Relaxed surfaces of CsMn4BiTe3 (Amm2)

Miller indices refer to the conventional cell with roughly a = 6.4 Å, b = 6.3 Å, c = 16.7 Å. A slab's termination, or an adsorbate's site, needn't be the most stable one. Unless it was free, the lattice is the bulk crystal's, which may come from another functional.

A (001) slab (4 Bi, 4 Cs, 16 Mn and 12 Te atoms), relaxed in r2SCAN with the first 10 atoms held:
36
Lattice="8.8449 0 0 0.0639 8.8446 0 0 0 33.1297" pbc="T T F"
Te 2.227 2.211 14.014
Te 6.65 2.211 14.027
Te 2.259 6.633 14.027
Te 6.682 6.633 14.014
Cs 4.422 0 16.565
Cs 0.032 4.422 16.565
Bi 6.65 2.211 18.954
Bi 2.259 6.633 18.954
Te 2.227 2.211 19.205
Te 6.682 6.633 19.205
Cs 6.682 6.633 8.581
Bi 0.038 0.037 10.575
Bi 4.416 4.385 10.575
Te 4.422 0 10.84
Te 0.033 4.423 10.84
Mn 6.718 0.006 12.364
Mn 8.853 2.149 12.373
Mn 4.446 2.273 12.373
Mn 2.306 4.43 12.373
Mn 6.582 4.416 12.364
Mn 4.463 6.549 12.364
Mn 0.055 6.718 12.364
Mn 2.212 8.837 12.373
Mn 6.641 0.069 20.745
Mn 4.51 2.219 20.74
Mn 8.789 2.203 20.74
Mn 6.659 4.354 20.745
Mn 2.251 4.494 20.739
Mn 0.116 6.639 20.744
Mn 4.402 6.628 20.744
Mn 2.267 8.773 20.739
Te 0.011 0.01 22.403
Te 4.41 0.013 22.387
Te 0.045 4.409 22.387
Te 4.443 4.412 22.403
Cs 6.682 6.633 24.459

A (110) slab (5 Bi, 5 Cs, 20 Mn and 15 Te atoms), relaxed in r2SCAN with the first 9 atoms held:
45
Lattice="8.8449 0 0 0 16.7497 0 0 0 25.3646" pbc="T T F"
Mn 4.399 16.714 12.612
Te 2.195 1.623 12.682
Te 6.618 1.61 12.682
Bi 2.195 6.55 12.682
Te 6.618 6.801 12.682
Mn 0.054 8.339 12.69
Mn 4.336 8.339 12.675
Cs 6.618 12.535 12.682
Mn 8.837 16.714 12.752
Te 2.104 7.08 8.005
Te 2.171 1.604 8.197
Bi 6.592 6.557 8.151
Te 6.628 1.676 8.264
Mn 8.644 8.244 8.482
Mn 8.804 0.275 8.564
Mn 4.457 8.085 8.587
Cs 2.17 12.376 8.573
Mn 4.415 0.292 8.655
Cs 0.056 4.318 10.327
Mn 2.236 0.003 10.445
Mn 6.572 0.006 10.447
Mn 6.597 8.294 10.369
Bi 4.408 14.948 10.445
Mn 2.151 8.321 10.476
Te 4.394 10.021 10.511
Te 8.782 10.048 10.534
Te 8.827 15.137 10.476
Te 4.454 10.048 14.831
Mn 2.154 0.003 14.92
Mn 6.663 0.006 14.917
Mn 2.24 8.321 14.889
Te 8.842 10.021 14.854
Bi 8.827 14.948 14.92
Te 4.409 15.137 14.888
Cs 4.334 4.318 15.038
Mn 6.638 8.294 14.996
Mn 8.82 0.292 16.71
Mn 4.431 0.275 16.801
Mn 8.779 8.085 16.777
Cs 2.221 12.376 16.792
Mn 4.591 8.244 16.883
Te 6.607 1.676 17.1
Te 2.219 1.604 17.168
Bi 6.644 6.557 17.213
Te 2.287 7.08 17.36

A (001) slab (2 Bi, 2 Cs, 8 Mn and 6 Te atoms), relaxed in r2SCAN with the first 7 atoms held:
18
Lattice="6.2316 0 0 0 6.2768 0 0 0 30.7403" pbc="T T F"
Cs 3.116 3.138 14.175
Bi 3.116 0 16.565
Te 0 3.138 16.816
Mn 1.602 1.514 18.354
Mn 4.63 1.514 18.354
Mn 1.602 4.763 18.354
Mn 4.63 4.763 18.354
Bi 0 0 8.374
Te 3.116 3.138 8.657
Mn 1.514 1.523 10.186
Mn 4.718 1.523 10.186
Mn 1.514 4.754 10.186
Mn 4.718 4.754 10.186
Te 3.116 0 11.861
Te 0 3.138 11.859
Te 0 0 20.048
Te 3.116 3.138 20.032
Cs 0 3.138 22.148

A (113) slab (3 Bi, 3 Cs, 12 Mn and 9 Te atoms), relaxed in r2SCAN with the first 9 atoms held:
27
Lattice="8.8449 0 0 -2.2591 10.6837 0 0 0 25.1072" pbc="T T F"
Mn 4.399 1.389 11.657
Mn -0.008 1.302 11.766
Bi 6.586 9.253 12.334
Te 2.163 9.45 12.49
Cs -0.032 6.007 12.583
Te 2.195 2.645 12.741
Te 6.618 2.635 12.733
Mn -0.118 10.66 13.439
Mn 4.445 10.651 13.451
Mn -0.046 4.091 8.604
Mn 4.389 4.013 8.698
Bi 4.376 1.289 8.842
Te -0.031 1.458 8.999
Te 2.159 5.378 9.208
Te 6.606 5.394 9.209
Cs 4.305 8.684 9.301
Mn 2.231 2.7 9.981
Mn 6.546 2.71 9.972
Mn 6.605 9.291 15.148
Mn 2.164 9.218 15.253
Bi 2.147 6.476 15.875
Cs 4.461 3.348 15.966
Te 6.636 6.69 16.084
Te -0.043 10.625 16.183
Te 4.389 10.605 16.187
Mn 4.328 7.912 16.486
Mn 0.047 7.951 16.638

A (111) slab (3 Bi, 3 Cs, 12 Mn and 9 Te atoms), relaxed in r2SCAN with the first 9 atoms held:
27
Lattice="8.9357 0 0 -2.1729 8.5738 0 0 0 27.9497" pbc="T T F"
Bi 5.052 3.545 12.466
Te 4.201 7.892 12.53
Mn 7.257 1.895 12.915
Mn 6.202 6.045 12.93
Cs 2.813 0.68 13.994
Mn 6.202 3.828 14.993
Mn 5.084 8.091 15.128
Te 8.272 2.063 15.481
Te 7.197 6.353 15.484
Te 6.525 3.997 8.134
Bi 4.978 8.096 8.181
Mn 7.019 6.483 8.844
Mn 7.986 1.948 8.903
Cs 2.887 5.164 9.625
Mn 6.2 8.403 10.685
Mn 7.25 4.138 10.777
Te 0.426 2.377 11.233
Te -0.634 6.662 11.264
Te 4.203 3.308 16.868
Bi 2.927 7.561 16.853
Mn 6.268 1.507 17.273
Mn 5.152 5.879 17.264
Cs 0.618 4.664 18.131
Mn 4.498 7.951 19.074
Mn 5.528 3.628 19.173
Te 7.332 1.84 19.804
Te 6.214 6.069 19.818
